Relaxed point defects in Se3BW (P-3m1)

Each is one defect in a periodic cell, named by the atoms that it adds and removes. Nearby atoms may have rearranged, and its site needn't be the most stable one. Unless it was free, the lattice is the bulk crystal's, which may come from another functional.

W in place of one B atom (B35Se108W37, charge -1), loosely relaxed in r2SCAN+rVV10:
180
Lattice="9.8507 0 0 4.9254 8.531 0 0 0 40.5122" pbc="T T T"
Se 9.607 3.851 1.507
Se 1.85 0.916 1.63
Se 8.061 0.941 1.565
Se 4.923 0.902 1.79
Se 8.197 6.59 1.835
Se 11.495 6.566 1.795
Se 3.228 3.764 1.905
Se 6.441 3.788 1.875
Se 4.906 6.762 2.173
B 8.121 2.885 2.585
B 11.505 8.519 2.621
B 9.84 5.589 2.653
B 8.238 8.487 2.684
B 4.874 2.785 2.759
B 3.269 5.645 2.779
B 6.545 5.639 2.777
B 1.877 2.628 2.868
W 9.88 1.786 3.201
B 4.957 8.148 3.805
B 9.871 5.605 4.347
B 11.533 8.498 4.298
B 4.915 2.798 4.442
B 6.607 5.636 4.445
B 13.104 5.642 4.449
B 8.23 8.482 4.364
B 8.252 2.867 4.467
B 1.662 2.77 4.618
Se 13.222 7.583 5.129
Se 9.9 7.529 5.229
Se 6.523 7.573 5.154
Se 6.596 1.856 5.258
Se 4.93 4.701 5.342
Se 8.225 4.743 5.339
Se 3.34 1.795 5.411
Se 11.5 4.724 5.36
Se 9.843 1.993 5.644
Se 1.656 0.967 8.68
Se 4.943 0.968 8.68
Se 8.216 0.965 8.682
Se 3.295 3.81 8.679
Se 6.584 3.809 8.679
Se 9.864 3.821 8.688
Se 4.938 6.658 8.672
Se 8.218 6.659 8.673
Se 11.505 6.66 8.675
W 3.293 1.909 10.345
W 6.574 1.912 10.349
W 9.858 1.915 10.344
W 4.934 4.756 10.34
W 8.216 4.759 10.346
W 11.501 4.76 10.345
W 6.574 7.599 10.344
W 9.858 7.6 10.343
W 13.143 7.598 10.346
Se 1.652 0.97 12.012
Se 4.938 0.967 12.017
Se 8.225 0.969 12.015
Se 3.297 3.812 12.01
Se 6.579 3.815 12.014
Se 9.864 3.812 12.014
Se 4.94 6.654 12.011
Se 8.22 6.658 12.015
Se 11.505 6.657 12.014
Se 3.286 1.905 15.289
Se 6.571 1.905 15.288
Se 9.855 1.902 15.286
Se 4.93 4.749 15.288
Se 8.212 4.747 15.288
Se 11.495 4.748 15.288
Se 6.57 7.593 15.287
Se 9.854 7.591 15.286
Se 13.138 7.592 15.288
W 1.65 0.961 16.954
W 4.934 0.958 16.954
W 8.218 0.961 16.954
W 3.293 3.805 16.955
W 6.575 3.805 16.955
W 9.859 3.801 16.953
W 4.934 6.648 16.955
W 8.217 6.647 16.954
W 11.5 6.648 16.954
Se 3.288 1.903 18.621
Se 6.57 1.904 18.621
Se 9.855 1.901 18.622
Se 4.929 4.749 18.623
Se 8.214 4.746 18.622
Se 11.494 4.746 18.621
Se 6.572 7.592 18.622
Se 9.854 7.588 18.622
Se 13.136 7.591 18.622
Se 1.643 0.951 21.884
Se 4.927 0.954 21.882
Se 8.211 0.952 21.883
Se 3.287 3.795 21.883
Se 6.568 3.795 21.883
Se 9.853 3.795 21.884
Se 4.928 6.64 21.882
Se 8.212 6.639 21.885
Se 11.495 6.64 21.884
W 3.281 1.895 23.552
W 6.565 1.895 23.552
W 9.848 1.896 23.551
W 4.924 4.741 23.551
W 8.208 4.739 23.552
W 11.491 4.739 23.551
W 6.565 7.583 23.552
W 9.85 7.586 23.552
W 13.133 7.583 23.552
Se 1.643 0.952 25.219
Se 4.928 0.953 25.221
Se 8.212 0.953 25.22
Se 3.288 3.796 25.22
Se 6.569 3.796 25.219
Se 9.855 3.796 25.219
Se 4.928 6.64 25.221
Se 8.213 6.639 25.218
Se 11.495 6.64 25.22
Se 3.281 1.898 28.485
Se 6.564 1.899 28.486
Se 9.848 1.898 28.486
Se 4.923 4.743 28.485
Se 8.208 4.743 28.487
Se 11.489 4.742 28.486
Se 6.565 7.586 28.487
Se 9.847 7.583 28.486
Se 13.131 7.586 28.486
W 1.645 0.956 30.155
W 4.928 0.954 30.153
W 8.211 0.955 30.155
W 3.287 3.798 30.153
W 6.57 3.799 30.153
W 9.853 3.797 30.155
W 4.928 6.642 30.155
W 8.212 6.642 30.156
W 11.495 6.642 30.155
Se 3.283 1.899 31.821
Se 6.563 1.899 31.821
Se 9.847 1.898 31.823
Se 4.923 4.741 31.821
Se 8.205 4.741 31.821
Se 11.493 4.74 31.82
Se 6.564 7.586 31.823
Se 9.849 7.587 31.822
Se 13.131 7.586 31.822
Se 1.623 0.947 35.229
Se 4.906 0.948 35.231
Se 8.19 0.947 35.23
Se 3.263 3.792 35.22
Se 6.549 3.791 35.222
Se 9.831 3.792 35.226
Se 4.902 6.637 35.222
Se 8.188 6.636 35.227
Se 11.472 6.638 35.228
B 3.265 0 36.145
B 6.55 0.002 36.146
B 9.833 0 36.143
B 4.907 2.849 36.135
B 8.191 2.845 36.141
B 11.475 2.845 36.139
B 6.545 5.689 36.135
B 9.832 5.689 36.14
B 13.116 5.688 36.137
B 3.273 0.009 37.825
B 6.559 0.01 37.826
B 9.841 0.008 37.822
B 4.916 2.855 37.813
B 8.2 2.853 37.82
B 11.483 2.851 37.818
B 6.553 5.7 37.813
B 9.84 5.698 37.819
B 13.123 5.698 37.816
Se 3.279 1.911 38.728
Se 6.555 1.913 38.73
Se 9.844 1.904 38.735
Se 11.485 4.749 38.728
Se 4.915 4.753 38.731
Se 8.194 4.755 38.722
Se 6.557 7.591 38.737
Se 9.843 7.592 38.736
Se 13.129 7.59 38.737

W in place of one Se atom (B36Se107W37, charge +2), loosely relaxed in r2SCAN+rVV10:
180
Lattice="9.8507 0 0 4.9254 8.531 0 0 0 40.5122" pbc="T T T"
Se 1.639 0.944 1.812
Se 4.923 0.946 1.813
Se 8.205 0.944 1.813
Se 3.283 3.788 1.813
Se 6.564 3.788 1.812
Se 9.848 3.788 1.814
Se 4.922 6.631 1.813
Se 8.207 6.631 1.815
Se 11.489 6.632 1.816
B 1.641 2.842 2.721
B 4.926 2.842 2.723
B 8.206 2.842 2.722
B 3.283 5.684 2.724
B 6.566 5.684 2.723
B 9.849 5.685 2.723
B 4.923 8.528 2.72
B 8.208 8.529 2.721
B 11.491 8.529 2.724
B 0.008 0.006 4.402
B 3.293 0.007 4.403
B 6.575 0.007 4.407
B 1.651 2.85 4.404
B 8.217 2.85 4.405
B 4.935 2.85 4.405
B 3.292 5.693 4.407
B 6.576 5.693 4.405
B 9.859 5.693 4.408
Se 3.295 1.903 5.314
Se 6.577 1.903 5.319
Se 9.86 1.902 5.313
Se 4.936 4.747 5.318
Se 8.219 4.746 5.318
Se 11.502 4.746 5.316
Se 6.577 7.591 5.313
Se 9.86 7.59 5.316
Se 13.144 7.591 5.316
Se 1.651 0.946 8.653
Se 11.504 6.631 8.727
Se 4.94 0.936 8.779
Se 8.219 0.94 8.785
Se 3.286 3.795 8.771
Se 6.569 3.79 8.773
Se 9.856 3.795 8.767
Se 4.911 6.635 8.768
Se 8.237 6.623 8.755
W 3.181 1.828 10.447
W 6.565 1.891 10.431
W 9.941 1.854 10.444
W 4.924 4.731 10.431
W 8.204 4.728 10.438
W 11.49 4.773 10.417
W 9.889 7.549 10.42
W 6.581 7.635 10.41
W 13.108 7.565 10.428
Se 4.901 0.918 12.091
Se 8.233 0.937 12.1
Se 3.244 3.773 12.089
Se 6.567 3.787 12.108
Se 9.889 3.774 12.1
Se 11.503 6.631 12.115
Se 4.931 6.658 12.099
Se 8.219 6.672 12.098
W 1.66 0.89 12.173
Se 3.265 1.886 15.231
Se 6.565 1.897 15.234
Se 9.863 1.89 15.234
Se 4.922 4.74 15.234
Se 8.206 4.74 15.234
Se 11.492 4.743 15.237
Se 6.566 7.603 15.231
Se 9.852 7.585 15.236
Se 13.129 7.583 15.239
W 1.643 0.953 16.911
W 4.926 0.952 16.893
W 8.212 0.952 16.892
W 3.284 3.796 16.892
W 6.569 3.796 16.894
W 9.858 3.798 16.894
W 4.927 6.642 16.891
W 8.214 6.644 16.893
W 11.496 6.641 16.898
Se 3.284 1.899 18.567
Se 6.566 1.895 18.563
Se 9.843 1.897 18.565
Se 4.922 4.742 18.562
Se 8.208 4.741 18.561
Se 11.491 4.74 18.566
Se 6.563 7.578 18.563
Se 9.848 7.584 18.566
Se 13.135 7.585 18.562
Se 1.645 0.951 21.874
Se 4.928 0.951 21.875
Se 8.213 0.951 21.875
Se 3.288 3.793 21.875
Se 6.569 3.793 21.874
Se 9.854 3.794 21.876
Se 4.929 6.638 21.875
Se 8.212 6.637 21.876
Se 11.496 6.638 21.877
W 3.281 1.893 23.54
W 6.565 1.893 23.54
W 9.849 1.894 23.54
W 4.923 4.737 23.54
W 8.206 4.736 23.54
W 11.491 4.737 23.54
W 6.565 7.582 23.54
W 9.848 7.581 23.54
W 13.132 7.581 23.541
Se 4.928 0.949 25.207
Se 1.645 0.951 25.208
Se 8.213 0.951 25.207
Se 3.287 3.794 25.207
Se 6.569 3.793 25.207
Se 9.854 3.795 25.206
Se 4.929 6.637 25.207
Se 8.212 6.637 25.206
Se 11.495 6.637 25.206
Se 3.278 1.893 28.498
Se 6.564 1.892 28.496
Se 9.845 1.893 28.501
Se 4.92 4.739 28.497
Se 8.205 4.737 28.499
Se 11.488 4.738 28.5
Se 6.562 7.58 28.501
Se 9.847 7.58 28.5
Se 13.13 7.581 28.501
W 8.21 0.95 30.169
W 1.643 0.95 30.169
W 4.927 0.951 30.166
W 3.286 3.793 30.166
W 6.567 3.793 30.164
W 9.851 3.793 30.168
W 4.926 6.637 30.169
W 8.21 6.637 30.168
W 11.493 6.637 30.169
Se 3.281 1.894 31.832
Se 6.562 1.895 31.831
Se 9.847 1.894 31.834
Se 4.923 4.735 31.831
Se 8.202 4.735 31.831
Se 11.49 4.735 31.832
Se 6.563 7.581 31.834
Se 9.845 7.583 31.832
Se 13.129 7.58 31.834
Se 1.634 0.942 35.185
Se 4.918 0.943 35.187
Se 8.201 0.941 35.186
Se 3.277 3.785 35.186
Se 6.559 3.786 35.186
Se 9.843 3.785 35.186
Se 4.917 6.63 35.185
Se 8.201 6.63 35.186
Se 11.484 6.629 35.187
B 4.919 2.839 36.091
B 8.202 2.838 36.09
B 11.486 2.838 36.09
B 6.56 5.683 36.091
B 9.843 5.682 36.09
B 13.127 5.682 36.091
B 8.202 8.526 36.09
B 11.486 8.526 36.091
B 14.769 8.526 36.09
B 0.005 0.004 37.775
B 3.289 0.005 37.775
B 6.571 0.004 37.776
B 1.647 2.848 37.775
B 4.93 2.849 37.776
B 8.214 2.848 37.775
B 3.288 5.691 37.775
B 6.572 5.692 37.775
B 9.855 5.691 37.775
Se 3.289 1.901 38.682
Se 6.572 1.901 38.682
Se 9.857 1.9 38.681
Se 4.931 4.745 38.682
Se 8.214 4.744 38.682
Se 11.497 4.744 38.682
Se 6.573 7.589 38.682
Se 9.856 7.587 38.682
Se 13.14 7.588 38.682

W in place of one Se atom (B36Se107W37, charge -2), loosely relaxed in r2SCAN+rVV10:
180
Lattice="9.8507 0 0 4.9254 8.531 0 0 0 40.5122" pbc="T T T"
Se 1.601 0.948 1.927
Se 4.888 0.941 1.895
Se 8.164 0.93 1.884
Se 3.236 3.772 1.931
Se 6.541 3.791 1.915
Se 9.821 3.769 1.922
Se 4.906 6.629 1.92
Se 8.184 6.628 1.921
Se 11.465 6.617 1.897
B 3.251 0.004 2.824
B 9.806 0.015 2.833
B 4.9 2.843 2.814
B 8.189 2.811 2.826
B 6.55 5.684 2.836
B 9.832 5.668 2.822
B 13.116 5.677 2.815
B 11.454 8.517 2.809
B 11.432 2.82 2.895
B 3.269 0.027 4.501
B 9.769 0.122 4.517
B 8.266 2.727 4.509
B 4.924 2.825 4.493
B 6.547 5.687 4.512
B 9.858 5.676 4.5
B 13.115 5.708 4.492
B 11.449 8.517 4.493
B 11.379 2.797 4.6
Se 3.316 1.903 5.41
Se 6.534 1.875 5.393
Se 4.918 4.745 5.391
Se 8.241 4.698 5.398
Se 11.506 4.778 5.407
Se 6.54 7.646 5.401
Se 9.819 7.574 5.383
Se 13.092 7.584 5.389
W 9.853 1.921 5.708
Se 1.648 0.967 8.586
Se 4.945 0.954 8.6
Se 8.266 0.981 8.557
Se 3.311 3.797 8.605
Se 6.578 3.793 8.598
Se 9.874 3.781 8.581
Se 4.942 6.64 8.596
Se 8.227 6.64 8.602
Se 11.513 6.643 8.603
W 3.301 1.897 10.271
W 6.592 1.892 10.261
W 9.869 1.905 10.284
W 4.941 4.745 10.274
W 8.225 4.73 10.261
W 11.508 4.739 10.269
W 6.575 7.59 10.263
W 9.868 7.588 10.272
W 13.154 7.599 10.259
Se 1.665 0.951 11.943
Se 4.952 0.956 11.938
Se 8.234 0.958 11.94
Se 3.305 3.799 11.94
Se 6.591 3.793 11.936
Se 9.87 3.805 11.943
Se 4.944 6.649 11.937
Se 8.224 6.637 11.929
Se 11.521 6.645 11.933
Se 3.29 1.897 15.24
Se 6.568 1.898 15.242
Se 9.85 1.895 15.231
Se 4.927 4.739 15.238
Se 8.211 4.736 15.238
Se 11.496 4.74 15.24
Se 6.57 7.586 15.241
Se 9.852 7.586 15.234
Se 13.14 7.583 15.237
W 4.933 0.945 16.911
W 1.645 0.964 16.909
W 8.221 0.952 16.909
W 3.294 3.796 16.911
W 6.574 3.801 16.91
W 9.857 3.785 16.908
W 4.933 6.637 16.909
W 8.221 6.639 16.908
W 11.498 6.648 16.908
Se 3.289 1.897 18.581
Se 6.57 1.897 18.58
Se 9.85 1.894 18.585
Se 4.928 4.741 18.582
Se 8.215 4.739 18.579
Se 11.492 4.742 18.577
Se 6.57 7.589 18.577
Se 9.852 7.58 18.582
Se 13.14 7.583 18.58
Se 1.636 0.947 21.872
Se 8.212 0.948 21.869
Se 4.922 0.951 21.867
Se 3.287 3.79 21.872
Se 6.562 3.788 21.872
Se 9.847 3.794 21.864
Se 4.92 6.639 21.866
Se 8.21 6.633 21.872
Se 11.489 6.634 21.874
W 3.279 1.889 23.542
W 6.558 1.882 23.542
W 9.843 1.904 23.542
W 4.916 4.747 23.541
W 8.205 4.73 23.541
W 11.482 4.727 23.541
W 6.555 7.574 23.541
W 9.842 7.59 23.541
W 13.13 7.58 23.542
Se 1.635 0.946 25.213
Se 4.921 0.95 25.218
Se 8.212 0.949 25.216
Se 3.286 3.791 25.212
Se 6.562 3.789 25.21
Se 9.846 3.793 25.219
Se 4.92 6.638 25.218
Se 8.209 6.633 25.21
Se 11.487 6.634 25.21
Se 3.287 1.898 28.472
Se 6.565 1.9 28.474
Se 9.848 1.896 28.466
Se 4.925 4.739 28.471
Se 8.212 4.74 28.47
Se 11.49 4.745 28.475
Se 6.567 7.589 28.476
Se 9.849 7.584 28.466
Se 13.138 7.584 28.469
W 4.929 0.944 30.144
W 1.644 0.964 30.144
W 8.218 0.951 30.142
W 3.292 3.796 30.144
W 6.572 3.805 30.144
W 9.853 3.787 30.143
W 4.929 6.634 30.143
W 8.219 6.638 30.144
W 11.495 6.651 30.143
Se 3.286 1.897 31.813
Se 6.565 1.898 31.809
Se 9.846 1.896 31.818
Se 4.923 4.741 31.816
Se 8.213 4.739 31.814
Se 11.489 4.744 31.808
Se 6.566 7.587 31.808
Se 9.848 7.583 31.817
Se 13.138 7.584 31.813
Se 1.63 0.938 35.238
Se 4.913 0.939 35.237
Se 8.198 0.938 35.238
Se 3.272 3.781 35.235
Se 6.553 3.781 35.236
Se 9.838 3.782 35.236
Se 4.913 6.626 35.239
Se 8.196 6.624 35.237
Se 11.481 6.626 35.236
B 4.914 2.835 36.153
B 8.198 2.836 36.153
B 11.482 2.836 36.153
B 6.556 5.678 36.154
B 9.841 5.679 36.152
B 13.124 5.678 36.152
B 8.199 8.522 36.153
B 11.483 8.523 36.153
B 14.766 8.523 36.155
B 0.002 0.002 37.834
B 3.285 0.002 37.833
B 6.57 0.002 37.833
B 1.643 2.846 37.832
B 4.926 2.846 37.832
B 8.211 2.846 37.832
B 3.285 5.689 37.832
B 6.569 5.689 37.834
B 9.853 5.69 37.831
Se 3.286 1.899 38.748
Se 6.571 1.901 38.746
Se 9.854 1.9 38.748
Se 4.928 4.742 38.748
Se 8.214 4.744 38.748
Se 11.497 4.744 38.748
Se 6.571 7.586 38.75
Se 9.855 7.587 38.747
Se 13.138 7.586 38.748

W in place of one Se atom (B36Se107W37, charge +1, atomic moments summing to 0.9 μB), loosely relaxed in r2SCAN+rVV10:
180
Lattice="9.8507 0 0 4.9254 8.531 0 0 0 40.5122" pbc="T T T"
Se 1.639 0.944 1.821
Se 4.924 0.945 1.822
Se 8.206 0.944 1.821
Se 3.282 3.789 1.823
Se 6.565 3.788 1.819
Se 9.848 3.789 1.822
Se 4.923 6.631 1.821
Se 8.208 6.632 1.821
Se 11.49 6.632 1.823
B 1.641 2.842 2.732
B 4.927 2.842 2.732
B 8.207 2.842 2.732
B 3.283 5.685 2.734
B 6.567 5.685 2.731
B 9.85 5.685 2.733
B 4.924 8.528 2.732
B 8.209 8.529 2.732
B 11.492 8.529 2.734
B 0.008 0.006 4.412
B 3.292 0.006 4.412
B 6.576 0.006 4.416
B 1.65 2.85 4.412
B 4.935 2.85 4.413
B 8.217 2.85 4.413
B 3.292 5.693 4.416
B 6.576 5.693 4.412
B 9.859 5.693 4.415
Se 3.295 1.903 5.323
Se 6.578 1.903 5.328
Se 9.86 1.902 5.324
Se 4.936 4.747 5.327
Se 8.219 4.746 5.326
Se 11.502 4.746 5.326
Se 6.577 7.589 5.324
Se 9.86 7.59 5.326
Se 13.145 7.591 5.328
Se 1.651 0.949 8.656
Se 4.899 6.632 8.75
Se 8.243 6.625 8.738
Se 11.498 6.624 8.733
Se 4.941 0.944 8.767
Se 8.215 0.94 8.771
Se 3.289 3.789 8.762
Se 6.572 3.793 8.764
Se 9.855 3.79 8.758
W 3.195 1.835 10.429
W 6.569 1.901 10.424
W 9.934 1.852 10.425
W 4.93 4.733 10.422
W 8.205 4.734 10.43
W 11.492 4.749 10.415
W 6.577 7.626 10.381
W 9.878 7.566 10.412
W 13.108 7.571 10.42
Se 4.911 0.928 12.086
Se 8.235 0.939 12.09
Se 3.257 3.769 12.081
Se 6.572 3.795 12.097
Se 9.888 3.764 12.088
Se 11.499 6.627 12.096
Se 4.933 6.666 12.085
Se 8.212 6.683 12.089
W 1.658 0.832 12.214
Se 3.268 1.892 15.25
Se 4.922 4.743 15.248
Se 8.203 4.74 15.249
Se 6.564 7.606 15.249
Se 6.563 1.9 15.251
Se 9.861 1.891 15.251
Se 11.491 4.744 15.25
Se 9.851 7.589 15.251
Se 13.129 7.587 15.252
W 1.643 0.956 16.931
W 4.926 0.954 16.911
W 8.211 0.955 16.91
W 3.284 3.799 16.91
W 6.567 3.799 16.911
W 9.856 3.798 16.91
W 4.925 6.644 16.908
W 8.214 6.645 16.908
W 11.496 6.643 16.912
Se 3.286 1.902 18.586
Se 6.564 1.897 18.581
Se 9.842 1.901 18.585
Se 4.921 4.745 18.579
Se 8.207 4.743 18.575
Se 11.488 4.742 18.58
Se 6.563 7.579 18.581
Se 9.847 7.584 18.58
Se 13.133 7.586 18.579
Se 1.645 0.95 21.868
Se 8.212 0.949 21.869
Se 4.928 0.95 21.868
Se 3.287 3.793 21.869
Se 6.569 3.793 21.868
Se 9.854 3.795 21.868
Se 4.928 6.637 21.869
Se 8.212 6.637 21.869
Se 11.495 6.637 21.87
W 3.281 1.893 23.534
W 6.564 1.893 23.534
W 9.848 1.893 23.534
W 4.923 4.736 23.534
W 8.206 4.736 23.534
W 11.491 4.736 23.535
W 6.565 7.58 23.534
W 9.848 7.581 23.535
W 13.132 7.58 23.535
Se 1.645 0.95 25.201
Se 8.212 0.95 25.202
Se 4.928 0.95 25.202
Se 3.288 3.792 25.203
Se 6.569 3.792 25.202
Se 9.854 3.794 25.202
Se 4.929 6.637 25.202
Se 8.213 6.636 25.202
Se 11.495 6.636 25.203
Se 3.28 1.894 28.476
Se 6.563 1.895 28.476
Se 9.846 1.894 28.476
Se 4.922 4.737 28.476
Se 8.206 4.738 28.477
Se 11.487 4.738 28.476
Se 6.563 7.58 28.477
Se 9.847 7.58 28.476
Se 13.13 7.581 28.476
W 8.21 0.95 30.145
W 1.643 0.951 30.145
W 4.927 0.95 30.144
W 3.285 3.794 30.144
W 6.568 3.794 30.145
W 9.852 3.794 30.146
W 4.926 6.638 30.145
W 8.21 6.637 30.146
W 11.494 6.638 30.146
Se 3.281 1.895 31.811
Se 6.563 1.894 31.812
Se 9.846 1.894 31.813
Se 4.922 4.738 31.812
Se 8.204 4.737 31.813
Se 11.49 4.737 31.812
Se 6.563 7.581 31.813
Se 9.848 7.582 31.812
Se 13.131 7.581 31.814
Se 1.634 0.942 35.187
Se 4.918 0.943 35.189
Se 8.202 0.941 35.188
Se 3.277 3.785 35.188
Se 6.559 3.786 35.188
Se 9.843 3.785 35.189
Se 4.917 6.63 35.188
Se 8.201 6.629 35.189
Se 11.484 6.629 35.189
B 4.919 2.839 36.099
B 8.202 2.838 36.098
B 11.487 2.838 36.098
B 6.56 5.682 36.098
B 9.844 5.682 36.098
B 13.128 5.682 36.098
B 8.203 8.526 36.098
B 11.486 8.526 36.099
B 14.77 8.526 36.098
B 0.003 0.003 37.779
B 3.287 0.003 37.779
B 6.57 0.003 37.78
B 1.645 2.846 37.779
B 4.929 2.847 37.78
B 8.212 2.846 37.78
B 3.287 5.69 37.78
B 6.57 5.69 37.78
B 9.854 5.69 37.779
Se 3.289 1.9 38.691
Se 6.571 1.9 38.691
Se 9.856 1.9 38.69
Se 4.93 4.743 38.691
Se 8.213 4.743 38.69
Se 11.497 4.743 38.69
Se 6.572 7.588 38.691
Se 9.855 7.586 38.69
Se 13.139 7.587 38.691

W in place of one Se atom (B36Se107W37, charge -1, atomic moments summing to 0.9 μB), loosely relaxed in r2SCAN+rVV10:
180
Lattice="9.8507 0 0 4.9254 8.531 0 0 0 40.5122" pbc="T T T"
Se 1.627 0.959 1.941
Se 4.916 0.951 1.918
Se 8.197 0.953 1.929
Se 3.273 3.796 1.924
Se 6.571 3.795 1.934
Se 9.845 3.786 1.945
Se 8.202 6.64 1.925
Se 11.483 6.639 1.92
Se 4.92 6.651 1.936
B 3.274 0.009 2.835
B 6.557 0.005 2.837
B 4.921 2.853 2.829
B 6.561 5.694 2.835
B 9.846 5.689 2.836
B 13.132 5.693 2.832
B 9.837 0.03 2.868
B 8.219 2.833 2.872
B 11.483 2.846 2.874
B 3.283 0.014 4.514
B 6.557 0.006 4.519
B 4.932 2.839 4.511
B 6.562 5.698 4.507
B 9.851 5.696 4.515
B 13.129 5.712 4.512
B 9.823 0.093 4.559
B 8.256 2.789 4.565
B 11.46 2.829 4.568
Se 3.302 1.896 5.429
Se 6.558 1.894 5.427
Se 4.926 4.752 5.406
Se 8.211 4.751 5.404
Se 11.492 4.771 5.426
Se 6.566 7.601 5.4
Se 9.844 7.59 5.408
Se 13.123 7.599 5.421
W 9.882 1.934 5.697
Se 4.919 0.949 8.598
Se 1.614 0.961 8.58
Se 8.221 0.961 8.581
Se 3.283 3.791 8.595
Se 6.553 3.792 8.594
Se 9.842 3.766 8.573
Se 4.916 6.631 8.592
Se 8.2 6.635 8.599
Se 11.483 6.637 8.595
W 3.269 1.891 10.255
W 6.56 1.893 10.255
W 9.843 1.896 10.276
W 4.914 4.737 10.26
W 8.198 4.726 10.253
W 11.48 4.731 10.251
W 6.547 7.583 10.255
W 9.84 7.581 10.258
W 13.127 7.581 10.253
Se 1.64 0.944 11.933
Se 4.92 0.949 11.923
Se 8.2 0.944 11.934
Se 3.274 3.79 11.922
Se 6.562 3.791 11.924
Se 9.844 3.798 11.929
Se 4.917 6.638 11.927
Se 8.197 6.632 11.917
Se 11.49 6.635 11.919
Se 3.289 1.897 15.238
Se 6.57 1.896 15.238
Se 9.855 1.896 15.235
Se 4.929 4.74 15.237
Se 8.212 4.738 15.237
Se 11.499 4.738 15.237
Se 6.571 7.585 15.238
Se 9.856 7.586 15.234
Se 13.138 7.582 15.238
W 4.936 0.948 16.906
W 1.651 0.955 16.906
W 8.22 0.953 16.905
W 3.296 3.797 16.906
W 6.575 3.797 16.905
W 9.861 3.791 16.904
W 4.936 6.638 16.905
W 8.22 6.64 16.904
W 11.5 6.64 16.904
Se 3.29 1.896 18.574
Se 6.572 1.896 18.573
Se 9.856 1.894 18.576
Se 4.931 4.741 18.574
Se 8.216 4.739 18.573
Se 11.495 4.739 18.572
Se 6.572 7.585 18.573
Se 9.856 7.581 18.574
Se 13.139 7.582 18.573
Se 1.643 0.944 21.84
Se 4.929 0.943 21.839
Se 8.212 0.942 21.841
Se 3.287 3.788 21.843
Se 6.57 3.787 21.841
Se 9.854 3.786 21.84
Se 4.927 6.633 21.84
Se 8.211 6.631 21.843
Se 11.495 6.631 21.843
W 3.281 1.885 23.508
W 6.563 1.887 23.509
W 9.848 1.892 23.511
W 4.923 4.736 23.509
W 8.207 4.728 23.51
W 11.488 4.731 23.511
W 6.563 7.576 23.51
W 9.848 7.579 23.511
W 13.132 7.574 23.512
Se 1.645 0.943 25.175
Se 4.927 0.946 25.177
Se 8.21 0.944 25.177
Se 3.289 3.786 25.175
Se 6.567 3.787 25.175
Se 9.853 3.788 25.18
Se 4.929 6.631 25.177
Se 8.212 6.629 25.175
Se 11.494 6.63 25.178
Se 3.28 1.896 28.472
Se 6.563 1.895 28.472
Se 9.846 1.896 28.469
Se 4.923 4.738 28.47
Se 8.206 4.739 28.471
Se 11.488 4.74 28.471
Se 6.564 7.582 28.471
Se 9.847 7.58 28.47
Se 13.13 7.582 28.471
W 4.927 0.947 30.141
W 1.642 0.952 30.14
W 8.211 0.951 30.14
W 3.286 3.796 30.141
W 6.569 3.795 30.141
W 9.852 3.793 30.141
W 4.927 6.636 30.14
W 8.211 6.638 30.142
W 11.493 6.639 30.142
Se 3.28 1.895 31.806
Se 6.563 1.894 31.807
Se 9.846 1.894 31.808
Se 4.922 4.739 31.809
Se 8.205 4.738 31.809
Se 11.489 4.737 31.807
Se 6.562 7.582 31.806
Se 9.846 7.581 31.809
Se 13.131 7.582 31.808
Se 1.63 0.937 35.259
Se 4.914 0.939 35.258
Se 8.198 0.936 35.258
Se 3.273 3.781 35.257
Se 6.556 3.782 35.256
Se 9.839 3.781 35.256
Se 4.913 6.626 35.258
Se 8.197 6.625 35.256
Se 11.481 6.625 35.256
B 4.916 2.836 36.172
B 8.199 2.834 36.171
B 11.483 2.835 36.172
B 6.557 5.679 36.172
B 9.84 5.678 36.171
B 13.124 5.678 36.172
B 8.199 8.522 36.172
B 11.482 8.522 36.172
B 14.766 8.522 36.173
B 3.282 0 37.852
B 6.566 -0.001 37.852
B 1.641 2.843 37.852
B 4.925 2.843 37.852
B 8.208 2.842 37.851
B 3.283 5.686 37.852
B 6.566 5.687 37.852
B 9.849 5.686 37.851
B 4.924 8.53 37.853
Se 3.285 1.897 38.766
Se 6.568 1.896 38.766
Se 9.851 1.896 38.766
Se 4.926 4.74 38.766
Se 8.209 4.739 38.766
Se 11.493 4.74 38.766
Se 6.568 7.583 38.766
Se 9.851 7.584 38.765
Se 13.135 7.583 38.766
